Relaxed structures: FeSr on amorphous Al2O3

The learned potential PET-MAD made the oxide and the electrode by melting and quenching. DFT then relaxed the atoms toward forces of 0.1 eV/Å.

A periodic stack of oxide and electrode (Al58Fe18O87Sr18), relaxed in r2SCAN:
181
Lattice="10.5 0 0 0 10.5 0 0 0 26.6794" pbc="T T T"
O 8.991 2.446 0.107
O 9.193 5.761 0.32
O 0.92 6.703 0.309
O 4.572 10.143 0.407
Al 1.71 2.967 0.475
O 6.582 6.718 0.526
O 8.956 8.32 0.455
Al 8.692 10.168 0.599
Al 4.774 1.304 0.707
O 3.497 2.542 0.652
O 0.231 3.87 1.141
O 1.967 9.364 1.115
Al 5.238 5.783 1.196
O 1.171 1.405 1.294
O 3.61 6.373 1.486
Al 7.603 7.791 1.473
Al 0.043 5.6 1.602
O 7.308 9.474 1.796
O 9.308 0.705 1.923
Al 9.431 2.537 1.865
O 5.831 1.321 2.117
O 7.94 3.377 2.514
O 5.888 4.989 2.592
Al 0.447 0.766 2.801
O 1.231 6.081 2.863
Al 2.037 9.314 2.86
Al 6.54 10.403 3.012
Al 7.727 5.111 3.15
O 9.464 5.475 3.14
Al 2.902 6.407 3.084
O 7.434 7.007 3.059
Al 6.573 2.492 3.225
O 0.306 9.525 3.385
O 2.289 0.46 3.519
O 10.424 2.33 3.477
O 2.819 8.033 3.813
O 7.231 1.103 4.146
O 3.43 5.066 4.063
O 5.231 3.035 4.224
O 5.865 9.25 4.215
Al 5.234 4.831 4.275
Al 0.198 5.956 4.324
Al 6.636 7.635 4.494
O 7.172 4.662 4.801
O 5.341 6.51 5
Al 0.132 2.838 5.145
Al 10.453 9.199 5.102
O 0.479 7.461 5.239
Al 2.425 0.677 5.253
O 0.847 4.532 5.251
Al 2.354 8.041 5.63
O 4.176 0.83 5.736
Al 2.626 4.729 5.658
O 9.103 10.169 5.678
Al 7.835 1.061 5.834
Al 5.224 9.862 5.833
O 1.348 1.858 5.925
Al 4.922 2.484 5.889
O 9.036 2.585 5.921
O 7.648 7.681 5.918
O 1.596 9.665 5.867
Al 7.744 3.795 6.258
O 2.807 6.409 6.316
O 4.078 8.59 6.28
O 3.873 3.774 6.379
O 6.6 2.426 6.49
Al 4.519 6.883 6.57
O 6.753 10.227 6.654
Al 8.227 9.154 7.115
Al 7.313 6.563 7.313
O 8.052 4.988 7.478
O 5.63 6.553 7.808
Sr 0.629 0.673 8.151
O 7.953 7.823 8.37
Sr 10.202 7.188 8.945
Sr 6.182 7.729 10.014
Sr 4.498 1.024 10.226
Sr 8.192 3.938 10.287
Sr 1.713 3.954 10.388
Fe 1.635 1.081 11.537
Fe 10.34 6.131 11.71
Sr 2.414 8.283 11.692
Sr 9.184 10.057 11.682
Fe 8.37 6.654 12.082
Fe 0.058 2.18 12.404
Sr 4.728 4.749 12.378
Fe 3.06 2.127 12.651
Fe 9.872 4.277 12.696
Fe 1.475 5.634 13.069
Fe 1.549 3.344 13.436
Fe 8.054 5.2 13.492
Sr 6.327 1.847 13.838
Sr 6.128 7.68 14.222
Fe 3.068 6.288 14.348
Fe 9.667 1.824 14.353
Sr 10.214 7.565 14.454
Sr 2.201 0.222 14.747
Fe 10.217 4.601 14.728
Fe 3.29 3.087 14.841
Fe 6.679 4.712 15.08
Fe 8.468 3.422 15.237
Fe 4.522 4.751 15.205
Fe 1.891 4.803 15.328
Fe 0.641 2.766 15.428
Sr 9.188 0.962 17.29
Sr 8.961 5.533 17.349
Sr 3.615 6.795 17.285
Sr 5.832 3.133 17.576
Sr 1.812 3.403 18.024
O 5.004 5.058 19.161
O 2.216 5.802 19.26
O 9.849 7.145 19.283
O 7.952 4.595 19.412
O 6.525 1.883 19.69
O 8.162 9.636 19.814
Al 6.564 5.463 19.923
O 6.903 7.219 19.931
Al 0.763 6.491 20.075
Al 9.419 3.805 20.214
Al 3.657 5.411 20.22
Al 8.615 7.985 20.215
Al 7.01 0.291 20.361
Al 5.654 8.076 20.927
O 4.167 7.017 20.953
O 5.461 9.856 20.95
O 0.151 5.055 21.072
Al 6.645 2.836 21.212
O 1.432 7.599 21.322
O 3.037 4.358 21.547
O 6.191 4.735 21.56
O 8.427 3.224 21.657
O 7.322 0.997 21.932
O 9.144 7.667 21.959
O 5.09 2.254 22.162
Al 4.824 0.411 22.252
Al 1.354 4.721 22.326
Al 2.938 7.128 22.345
O 6.464 7.617 22.419
O 3.08 0.826 22.623
Al 3.269 2.779 22.635
Al 0.271 7.591 22.835
Al 8.415 1.959 22.879
Al 5.969 5.935 22.859
O 1.513 3.11 23.01
O 3.405 8.646 23.228
O 1.566 6.234 23.259
Al 8.048 7.657 23.435
O 0.646 9.355 23.363
O 4.349 6.285 23.482
Al 2.306 10.007 23.585
O 9.845 1.312 23.669
O 5.447 0.337 23.928
O 8.135 9.419 23.973
Al 5.522 2.113 24.147
O 7.275 2.378 24.159
O 4.051 3.127 24.242
O 7.194 6.096 24.164
Al 0.419 2.648 24.306
Al 9.765 10.096 24.262
O 9.703 7.377 24.415
Al 4.423 7.754 24.456
O 10.035 4.054 24.685
Al 6.644 9.898 24.887
O 5.87 8.384 25.072
O 2.372 10.162 25.35
O 1.315 2.035 25.643
Al 6.731 5.611 25.782
O 3.333 7.601 25.845
O 5.573 2.241 26.037
Al 7.418 2.278 25.979
Al 4.034 3.619 25.963
O 10.115 10.248 25.993
O 7.452 0.396 26.132
O 7.476 4.111 26.074
Al 9.264 4.139 26.217
Al 9.914 7.187 26.156
O 2.468 4.502 26.301
O 5.048 5.057 26.257
Al 1.172 0.413 26.497
Al 2.558 6.219 26.642
Al 3.238 9.221 26.604

A periodic stack of oxide and electrode (Al58Fe18O87Sr18), relaxed in r2SCAN:
181
Lattice="10.5 0 0 0 10.5 0 0 0 25.6837" pbc="T T T"
O 7.069 7.636 0.31
O 2.297 9.847 0.511
O 2.203 1.848 0.604
Al 8.521 1.316 0.704
O 9.723 2.827 0.928
Al 2.36 7.764 0.884
Al 0.416 9.732 0.857
O 4.191 7.871 1.012
O 5.201 3.53 1.226
Al 6.557 4.717 1.344
Al 1.679 4.728 1.434
O 0.771 8.163 1.754
Al 2.364 0.695 1.888
O 2.444 6.25 1.913
O 0.047 5.142 2.041
O 6.002 6.187 2.099
Al 7.33 7.44 2.086
O 8.476 0.711 2.322
Al 9.434 3.796 2.336
O 0.748 0.288 2.433
O 7.688 4.152 2.589
Al 4.224 3.117 2.692
O 2.692 3.95 2.652
Al 0.151 6.81 2.731
Al 4.698 7.612 2.735
O 3.724 1.37 2.909
O 8.859 7.156 3.022
O 6.281 8.456 3.094
Al 9.833 0.921 3.354
O 9.939 2.713 3.656
Al 2.695 5.459 3.73
O 3.819 9.134 3.68
O 5.148 3.72 4.101
O 1.223 6.407 4.144
O 4.124 6.488 4.069
Al 4.319 0.317 4.189
Al 6.863 4.327 4.198
O 6.04 0.312 4.726
O 9.199 5.102 4.834
O 6.83 6.009 4.842
Al 6.433 9.077 4.755
Al 8.542 6.756 4.868
O 9.768 0.22 4.975
O 7.576 3.024 5.155
Al 9.326 3.437 5.159
O 2.669 4.314 5.173
O 7.93 8.508 5.351
Al 5.239 6.422 5.51
Al 3.485 8.791 5.465
O 3.469 0.097 5.753
O 10.007 7.502 5.783
O 5.186 8.198 5.77
Al 6.721 1.621 5.869
Al 1.066 6.71 5.89
Al 9.486 9.184 5.894
Al 4.199 3.718 5.997
O 10.468 2.71 6.342
O 2.273 7.924 6.317
O 5.13 2.203 6.395
Al 1.517 3.743 6.457
Al 9.695 1.057 6.713
O 4.863 5.206 6.683
O 7.976 1.085 6.897
O 0.912 5.311 6.952
O 2.879 2.865 7.176
Al 3.803 1.203 7.277
O 10.19 9.971 7.313
Sr 1.615 9.241 8.483
Sr 9.764 5.386 8.707
Sr 5.411 5.71 9.368
Sr 2.62 2.723 10.034
Sr 5.213 10.318 11.044
Sr 8.786 8.5 11.145
Sr 8.462 2.641 11.451
Sr 1.603 6.503 11.787
Fe 4.036 4.494 12.159
Fe 7.521 5.987 12.157
Fe 6.122 4.485 12.342
Fe 5.248 6.832 12.436
Sr 0.994 0.107 12.567
Fe 4.405 2.581 13.101
Fe 6.677 8.222 13.166
Fe 6.365 1.761 13.394
Fe 7.29 10.258 13.393
Fe 8.748 4.945 13.673
Fe 3.839 5.98 13.887
Fe 8.454 7.118 14.146
Fe 0.457 8.15 14.063
Fe 7.117 3.58 14.214
Fe 6.36 5.965 14.192
Fe 9.028 9.12 14.169
Sr 1.746 3.619 14.286
Sr 3.839 9.161 14.384
Fe 5 4.139 14.477
Fe 10.39 6.051 14.569
Fe 1.986 6.73 14.741
Sr 9.058 1.432 15.383
Sr 5.492 1.922 16.395
Sr 6.839 8.502 16.353
Sr 0.361 8.474 16.883
Sr 8.651 4.817 16.965
Sr 4.001 5.685 17.099
Al 3.477 10.072 17.837
O 1.781 9.908 18.313
O 4.192 1.337 18.566
O 7.629 8.599 18.621
O 7.12 0.715 18.898
Al 8.436 2.193 18.959
O 9.65 0.771 19.055
O 9.672 3.57 19.087
O 4.211 4.077 19.197
O 4.541 9.485 19.281
O 1.663 1.964 19.365
Al 7.418 6.975 19.38
Al 8.431 9.926 19.437
Al 0.833 0.238 19.522
Al 5.483 0.477 19.456
O 5.294 6.773 19.531
Al 3.355 2.542 19.585
Al 0.578 3.194 20.026
O 9.993 9.042 20.122
Al 5.266 5.099 20.159
Sr 0.057 6.434 20.234
O 1.691 4.548 20.323
Al 4.301 8.052 20.259
O 6.954 4.945 20.367
O 2.594 7.765 20.555
O 8.027 2.394 20.925
O 5.499 1.202 21.044
O 7.928 7.439 21.11
O 7.822 10.023 21.174
O 1.438 10.441 21.251
O 3.467 2.699 21.436
Al 8.013 4.104 21.439
Al 2.89 4.384 21.592
Al 7.179 1.054 21.688
O 0.445 2.555 21.727
O 9.584 4.819 21.734
Al 1.691 8.711 21.725
O 4.516 5.154 21.826
O 5.184 8.506 21.809
Al 9.204 8.935 21.792
O 0.2 7.907 22.397
Al 6.808 7.918 22.367
Al 0.696 0.987 22.496
Al 4.672 1.846 22.528
Al 0.192 3.999 22.768
O 9.767 10.487 22.866
O 1.851 4.811 22.99
O 7.223 4.137 23.089
Al 4.16 9.268 23.069
O 2.596 8.663 23.191
O 3.804 0.495 23.317
O 6.393 1.028 23.286
Al 5.514 4.969 23.366
O 8.136 8.568 23.44
O 6.434 6.627 23.599
O 4.867 3.234 23.854
O 1.491 1.469 23.998
O 9.869 3.261 24.149
Al 0.276 7.412 24.16
O 9.538 6.212 24.362
O 5.276 8.967 24.418
Al 9.095 9.916 24.416
Al 2.564 5.403 24.532
Al 8.204 3.773 24.572
O 4.34 5.834 24.639
Al 6.1 0.025 24.731
Al 7.933 6.741 24.68
Al 2.915 0.794 24.926
O 1.782 6.924 25.043
O 10.236 8.768 25.149
Al 5.287 7.384 25.307
Al 0.579 2.373 25.374
Al 5.498 2.584 25.409
O 7.702 10.447 25.411
O 7.305 2.515 25.543
O 1.709 4.182 25.498
O 10.078 0.64 25.619
O 4.804 0.98 25.589
O 7.473 5.093 25.563

A periodic stack of oxide and electrode (Al58Fe18O87Sr18), relaxed in r2SCAN:
181
Lattice="10.5 0 0 0 10.5 0 0 0 26.9505" pbc="T T T"
O 8.428 8.585 0.226
O 6.344 0.326 0.445
O 0.776 1.302 0.565
O 5.797 7.719 0.659
O 8.399 2.39 0.76
Al 6.539 6.161 0.896
Al 6.794 9.128 0.883
Al 9.494 7.396 1.028
Al 2.431 1.518 1.304
Al 3.482 6.336 1.424
Al 9.962 2.072 1.524
O 5.011 5.272 1.527
Al 1.953 8.979 1.65
Al 7.251 1.247 1.81
O 8.04 6.625 1.922
O 0.495 7.935 1.957
O 3.118 2.945 2.066
O 6.035 2.419 2.315
O 2.166 0.096 2.438
Al 4.802 3.617 2.434
O 3.225 7.929 2.433
O 2.236 5.491 2.455
O 7.081 9.801 2.513
O 8.984 1.039 2.628
O 0.309 3.206 2.597
Al 1.089 6.644 3.166
Al 2.24 3.76 3.409
O 10.067 5.859 3.439
Al 8.367 6.241 3.594
Al 10.011 4.036 3.991
O 4.088 4.22 3.987
Al 6.979 9.231 4.135
Al 1.931 0.427 4.182
Al 3.512 8.123 4.249
Al 9.252 0.892 4.315
O 8.177 4.606 4.323
O 2.471 2.066 4.473
O 1.69 7.491 4.607
O 7.904 7.664 4.579
O 5.361 8.685 4.564
O 1.147 4.395 4.749
O 0.261 0.017 4.829
O 3.02 9.75 4.933
O 9.678 2.478 4.974
O 7.714 0.222 5.054
Al 4.381 5.013 5.531
O 4.088 6.79 5.492
O 5.255 1.948 5.912
Al 3.557 2.258 5.893
Al 7.542 4.493 5.992
Al 5.301 7.922 6.182
Al 6.782 1.271 6.301
O 5.896 4.864 6.343
Al 1.022 7.536 6.273
Al 8.275 7.436 6.369
O 9.833 8.282 6.434
O 3.206 3.973 6.486
Al 1.485 4.509 6.47
Al 0.033 9.934 6.548
Al 9.616 2.427 6.745
O 7.829 2.821 6.745
Al 3.088 9.951 6.728
O 8.502 5.75 6.793
O 2.802 1.123 7.023
O 1.169 6.076 7.142
O 6.803 8.098 7.059
O 1.558 9.1 7.054
O 4.49 9.078 7.264
O 9.911 0.814 7.408
O 0.345 3.492 7.376
O 6.749 0.414 7.815
Al 5.934 9.432 8.428
Sr 5.842 3.466 8.678
Sr 9.83 5.343 8.9
Sr 1.607 1.966 8.999
Sr 8.515 0.508 9.633
Sr 1.765 8.828 10.658
Sr 6.099 7.133 11.082
Sr 2.672 4.67 11.48
Fe 9.841 3.175 11.616
Sr 4.931 0.96 11.742
Fe 7.636 2.93 11.716
Fe 5.961 4.144 12.021
Fe 1.171 1.939 12.079
Sr 9.664 6.436 12.82
Sr 9.046 0.643 13.291
Fe 0.385 3.4 13.496
Fe 2.593 2.559 13.645
Fe 4.479 3.551 13.631
Fe 8.523 3.794 13.623
Fe 6.871 5.102 13.629
Fe 6.592 2.524 13.807
Sr 2.19 10.082 14.303
Fe 4.533 1.596 14.834
Sr 5.846 8.247 14.842
Fe 5.446 4.728 15.121
Sr 2.225 5.475 15.161
Fe 6.502 0.941 15.4
Fe 10.018 3.192 15.44
Fe 1.488 2.326 15.536
Fe 7.945 2.68 15.647
Fe 5.694 2.939 16.199
Fe 3.412 2.96 16.157
Sr 8.281 5.601 16.387
Sr 9.491 0.107 16.825
Sr 3.857 0.565 17.752
Al 7.301 2.302 17.977
Sr 0.619 3.49 18.236
O 8.153 0.835 18.66
Sr 4.917 4.814 18.704
O 6.633 3.115 19.494
O 9.623 6.617 19.81
O 2.383 9.645 19.92
O 6.857 6.008 20.108
O 9.964 9.809 20.086
Al 8.205 10.366 20.073
O 3.227 6.523 20.163
O 4.508 1.249 20.355
O 9.469 3.859 20.436
O 5.051 8.701 20.352
O 1.259 1.921 20.51
Al 8.53 5.396 20.458
Al 3.245 8.229 20.504
Al 1.015 0.044 20.555
O 3.364 3.807 20.611
Al 9.631 8.097 20.681
O 7.87 8.659 20.651
Al 6.086 2.237 20.837
Al 6.452 7.578 20.758
Al 3.052 2.15 20.934
O 6.895 0.633 20.997
Al 5.315 10.293 21.082
Al 2.828 5.294 21.348
Al 0.276 3.326 21.442
O 1.093 4.974 21.793
O 8.643 5.885 22.245
O 0.144 7.773 22.207
O 2.998 8.152 22.294
O 0.907 10.288 22.294
O 5.515 2.747 22.455
O 6.042 7.409 22.532
O 2.948 1.585 22.609
Al 10.401 6.065 22.659
O 3.904 5.523 22.824
O 5.034 10.356 22.765
O 0.302 2.631 23.06
Al 4.306 7.249 23.155
Al 1.445 8.725 23.175
Al 1.448 1.053 23.411
Al 7.334 6.421 23.394
Al 4.527 1.531 23.486
Al 5.043 4.211 23.483
O 6.399 5.117 23.972
O 0.012 5.397 24.3
Al 5.51 9.622 24.33
O 3.996 3.11 24.42
O 2.021 9.962 24.46
O 1.67 7.435 24.57
Al 0.245 3.518 24.663
O 8.407 7.067 24.693
O 4.365 8.237 24.667
O 7.121 9.414 24.753
O 4.868 0.62 24.998
O 1.342 1.813 25.079
Al 8.594 8.835 25.378
O 10.023 9.826 25.371
O 9.165 3.746 25.463
Al 2.768 2.862 25.631
Al 9.018 5.609 25.597
Al 2.8 8.368 25.615
O 1.668 4.251 25.696
Al 1.312 6.063 25.731
Al 0.962 0.105 25.955
O 6.176 2.837 26.105
Al 5.304 1.432 26.48
Al 7.71 3.436 26.472
O 7.575 5.229 26.722
O 10.244 6.361 26.707
O 3.51 1.77 26.848
O 2.723 6.793 26.782
O 2.106 9.45 26.913

A periodic stack of oxide and electrode (Al58Fe18O87Sr18), relaxed in r2SCAN:
181
Lattice="10.5 0 0 0 10.5 0 0 0 26.4826" pbc="T T T"
O 5.252 3.241 0.175
O 8.058 0.224 0.374
Al 4.819 5.085 0.559
O 5.737 6.64 0.579
Al 7.558 7.02 0.599
O 8.083 2.702 0.729
O 4.406 0.627 0.935
O 3.059 5.05 1.037
O 3.577 8.426 0.955
Al 1.948 7.559 1.232
Al 2.769 10.119 1.186
Al 0.53 2.015 1.343
O 0.51 6.303 1.312
Al 6.541 3.144 1.365
Al 5.188 8.019 1.73
O 7.054 8.424 1.703
O 2.013 1.129 1.789
Al 8.079 1.032 1.94
O 1.206 3.441 2.012
O 5.916 4.567 2.123
O 1.449 9.116 2.113
O 8.088 6.229 2.324
O 9.749 1.452 2.402
O 6.478 1.73 2.403
Al 1.875 5.018 2.498
Al 5.093 0.681 2.563
Al 9.821 6.305 2.698
O 2.431 6.755 2.842
O 5.035 9.451 2.922
Al 2.479 2.356 3.073
Al 6.585 5.793 3.181
O 9.683 8.026 3.233
Al 8.031 8.747 3.171
O 5.097 6.866 3.27
O 7.874 10.492 3.49
O 4.012 1.522 3.641
O 3.045 4.015 3.579
Al 0.621 8.968 3.71
O 0.365 5.368 3.779
Al 10.151 1.372 4.093
Al 3.481 6.872 4.207
O 1.329 1.804 4.303
O 7.114 8.084 4.562
Al 5.538 8.923 4.551
O 7.326 5.367 4.727
O 10.257 10.199 4.662
O 8.927 2.057 5.127
O 1.504 8.367 5.147
O 5.724 0.007 5.245
Al 7.374 0.904 5.21
Al 3.658 4.213 5.228
O 4.134 8.15 5.322
Al 4.497 1.352 5.407
O 2.697 5.722 5.436
O 6.19 2.319 5.537
Al 0.874 5.171 5.484
Al 6.725 4.022 5.776
O 5.137 4.802 5.902
Al 7.578 6.841 5.879
O 3.053 0.336 6.012
Al 1.785 1.876 6.037
O 3.388 2.706 6.039
O 0.71 3.532 6.112
Al 2.849 9.133 6.119
Al 9.802 10.329 6.424
O 8.089 0.165 6.677
O 0.186 6.185 6.696
Al 9.6 2.86 6.759
Al 0.774 7.779 6.822
O 0.451 1.092 6.924
O 8.025 3.863 6.941
O 10.09 8.907 7.354
O 2.372 8.192 7.537
Sr 4.363 6.436 7.556
Sr 7.033 2.061 8.45
Sr 8.02 8.774 8.861
Sr 9.187 5.101 9.034
Sr 0.188 1.2 9.535
Sr 2.356 8.334 10.098
Sr 2.519 4.112 10.851
Fe 7.091 3.486 11.129
Sr 5.604 6.363 11.427
Fe 10.116 8.681 11.425
Sr 5.524 0.559 11.602
Fe 8.546 2.081 11.618
Fe 8.699 10.471 11.63
Fe 8.634 7.078 11.772
Fe 8.252 4.929 11.976
Fe 10.494 5.817 12.157
Fe 10.019 3.405 12.423
Fe 7.533 8.814 12.36
Fe 0.927 7.693 12.755
Sr 1.479 0.846 13.262
Fe 9.643 9.488 13.445
Fe 9.009 1.267 13.734
Fe 7.567 6.384 13.735
Fe 9.724 7.118 13.933
Fe 9.296 4.885 13.976
Sr 6.588 3.203 14.131
Fe 7.525 10.255 14.086
Sr 1.842 5.012 14.463
Sr 4.958 8.445 14.648
Fe 9.806 2.93 14.678
Fe 8.048 8.277 14.672
Sr 0.83 8.553 15.962
Sr 8.288 5.929 16.744
Sr 8.288 0.293 16.951
Sr 1.298 2.075 17.385
O 9.314 6.364 18.866
Sr 4.524 9.072 18.884
Al 9.712 8.126 19.072
O 0.047 0.982 19.304
O 2.823 0.575 19.434
O 7.748 1.974 19.779
Al 1.203 10.269 19.841
O 1.02 8.472 19.861
Al 9.19 5.183 20.122
Al 9.398 1.892 20.249
O 10.087 3.579 20.25
O 4.92 3.109 20.309
O 7.392 4.703 20.25
Al 3.534 1.914 20.363
O 8.687 8.713 20.372
Al 6.693 3.086 20.584
O 6.01 7.6 20.647
O 2.533 3.367 20.761
O 0.703 5.908 20.779
Al 1.851 7.303 21.019
Al 1.043 4.198 21.081
O 3.276 6.052 21.159
O 3.433 8.519 21.164
Al 4.044 4.408 21.321
Al 7.311 8.735 21.385
Al 7.106 6.116 21.489
O 1.407 0.026 21.639
O 8.871 5.867 21.745
Al 4.603 7.155 21.742
O 3.959 1.047 21.903
O 5.535 5.385 21.944
O 9.333 1.238 21.98
Al 3.069 10.005 22.053
O 6.769 10.204 22.06
O 6.575 2.398 22.366
Al 10.399 6.155 22.605
Al 7.67 1.004 22.686
O 7.289 7.556 22.74
Al 0.268 0.639 22.832
O 0.622 4.458 22.761
O 1.112 7.524 22.757
Al 4.907 2.088 23.029
O 4.199 3.713 23.039
O 4.764 7.075 23.553
O 3.046 9.325 23.673
O 0.899 2.02 23.78
Al 5.004 5.245 23.818
Al 0.207 3.615 24.213
Al 1.447 8.533 24.235
O 0.526 10.085 24.237
O 9.746 6.095 24.258
Al 6.403 7.559 24.277
O 7.973 0.737 24.452
O 6.68 5.576 24.489
O 4.657 1.207 24.586
O 8.98 3.423 24.693
Al 8.34 5.132 24.847
Al 4.122 9.974 24.9
O 5.715 9.26 24.981
Al 1.371 1.056 25.233
O 4.061 5.055 25.317
O 0.933 4.625 25.524
O 7.707 8.051 25.546
Al 7.378 9.813 25.522
Al 8.684 1.841 25.767
O 1.267 7.587 25.783
O 2.595 2.525 25.852
O 2.583 10.377 25.88
Al 2.584 4.308 25.962
Al 0.037 6.192 25.953
O 10.471 1.609 26.215
Al 4.217 1.915 26.179
O 8.758 5.813 26.438

A periodic stack of oxide and electrode (Al58Fe18O87Sr18), relaxed in r2SCAN:
181
Lattice="10.5 0 0 0 10.5 0 0 0 24.9794" pbc="T T T"
O 7.558 8.433 0.164
Al 9.925 3.346 0.396
O 1.908 5.962 0.491
O 6.959 5.694 0.72
Al 0.264 6.397 0.674
O 1.202 3.214 1.067
O 4.286 1.773 1.185
O 9.11 1.923 1.239
O 4.137 4.643 1.164
O 9.842 4.968 1.303
O 6.562 3.225 1.356
O 2.545 9.618 1.431
O 6.675 0.253 1.476
Al 4.87 10.477 1.516
Al 9.997 0.381 1.584
Al 7.432 1.778 1.792
Al 7.248 9.056 1.817
Al 2.81 5.565 1.905
O 0.278 7.713 1.942
Al 4.89 3.225 1.964
O 5.458 8.705 1.996
O 0.923 1.039 2.316
Al 1.83 8.383 2.441
O 8.977 9.647 2.421
Al 6.948 5.934 2.483
O 3.076 7.179 2.686
O 7.755 7.508 2.739
Al 1.365 2.856 2.84
Al 9.527 4.747 3.026
Al 2.406 0.414 3.119
O 4.201 0.173 3.226
Al 4.706 7.691 3.212
Al 9.428 7.941 3.19
O 2.1 4.646 3.274
O 7.814 4.63 3.328
O 5.445 6.096 3.403
O 7.385 1.87 3.527
O 10.294 3.295 3.626
O 5.247 3.47 3.668
O 9.875 6.229 3.808
O 1.574 9.449 3.872
O 2.334 1.953 4.053
Al 7.016 3.456 4.437
O 4.795 8.578 4.749
Al 4.773 4.818 4.767
Al 4.871 10.37 4.847
Al 7.935 0.946 4.915
O 9.72 0.604 4.95
Al 2.174 5.159 5.044
O 9.771 8.33 5.014
Al 10.039 2.407 5.141
Al 0.392 9.722 5.22
O 3.64 6.216 5.313
O 6.534 0.094 5.469
Al 9.899 6.52 5.543
O 8.303 2.633 5.619
O 3.325 3.898 5.621
O 6.238 4.494 5.725
O 3.682 0.601 5.937
Al 2.649 2.246 5.965
O 0.892 5.777 6.032
O 0.857 2.614 6.187
Al 4.395 7.585 6.159
O 8.497 6.096 6.491
O 1.184 9.89 6.74
Sr 7.719 8.499 6.825
O 5.796 6.94 6.973
Al 6.848 5.453 7.234
O 3.561 8.529 7.325
Al 2.916 10.228 7.394
Sr 6.356 1.734 8.01
Sr 3.564 4.978 8.027
Sr 0.053 1.257 8.137
Sr 9.745 4.881 8.446
Fe 2.978 2.218 8.822
Sr 0.976 8.442 8.963
Sr 5.125 8.314 9.462
Fe 6.431 4.475 9.559
Fe 7.995 9.817 9.626
Fe 2.774 0.395 9.754
Fe 4.611 2.964 10.037
Fe 8.568 7.826 9.966
Fe 1.8 3.393 10.119
Fe 8.628 1.716 10.421
Fe 7.582 6.014 10.383
Fe 4.626 0.73 10.777
Fe 6.759 0.505 10.925
Fe 0.828 0.948 10.886
Fe 9.641 10.19 10.872
Fe 6.589 2.657 11.013
Fe 10.303 3.08 11.021
Fe 8.337 4.045 11.025
Fe 2.991 2.086 11.437
Sr 0.168 5.975 11.937
Sr 4.146 5.104 11.967
Fe 1.314 2.77 12.477
Sr 7.359 8.488 12.549
Sr 2.08 9.692 12.691
Sr 9.172 1.357 13.359
Sr 4.968 1.489 13.631
Sr 7.545 4.736 13.905
Sr 4.267 7.669 15.577
Sr 0.742 3.962 16.24
Sr 4.821 3.081 17.335
Al 7.979 4.054 17.521
Sr 1.052 9.576 17.497
Al 2.816 5.945 17.87
O 3.83 8.64 17.9
O 2.759 4.09 18.04
O 6.436 4.672 18.246
O 6.904 10.093 18.396
O 8.142 2.479 18.501
O 6.431 7.63 18.528
Al 5.38 9.171 18.521
O 9.609 8.479 18.609
O 0.223 3.446 18.788
O 1.706 7.196 18.816
Al 7.914 8.643 18.921
O 0.418 0.862 19.083
Al 5.839 6.042 19.104
Al 7.124 1.186 19.21
Al 1.873 3.38 19.343
O 4.035 6.182 19.382
Al 9.659 2.061 19.473
O 9.613 5.832 19.538
Al 0.037 7.269 19.519
O 5.507 1.75 19.611
Al 3.209 8.151 19.591
O 4.731 9.341 20.15
O 2.077 9.466 20.136
O 8.523 0.702 20.21
O 2.611 1.982 20.207
Al 1.474 0.582 20.411
Al 10.397 4.639 20.498
O 1.744 4.69 20.567
O 7.695 8.573 20.688
Al 4.29 2.176 20.816
O 6.272 5.958 20.869
O 9.95 2.966 21.04
O 4.507 3.932 21.106
Al 3.238 5.517 21.062
O 2.974 7.441 21.279
O 0.236 7.607 21.326
Al 8.402 10.095 21.611
Al 6.708 7.489 21.666
Al 5.154 9.998 21.74
Al 6.081 4.429 21.824
Al 1.576 8.717 21.762
O 7.411 3.248 21.906
O 0.825 0.012 21.988
O 6.744 0.154 22.057
O 4.335 1.052 22.228
O 9.774 5.194 22.184
O 5.32 8.334 22.427
Al 9.24 3.511 22.588
Al 9.499 6.946 22.56
O 9.094 8.921 22.731
Al 7.247 1.679 22.781
O 3.381 5.69 22.834
O 8.921 1.118 22.864
O 7.604 6.803 23.012
Al 3.816 7.45 23.039
O 2.493 8.693 23.395
Al 0.113 0.806 23.455
O 5.785 4.665 23.571
O 0.246 2.735 23.763
O 3.475 3.166 24.012
O 6.236 2.148 24.09
Al 4.544 1.64 24.177
O 1.847 0.892 24.264
O 8.551 3.737 24.264
Al 4.131 4.997 24.284
O 10.015 7.208 24.305
Al 9.146 8.783 24.442
Al 1.904 2.633 24.544
O 4.787 6.875 24.484
Al 6.588 6.996 24.533
Al 2.713 9.916 24.669
O 4.419 10.368 24.675
Al 6.898 4.005 24.788
O 10.108 10.2 24.909
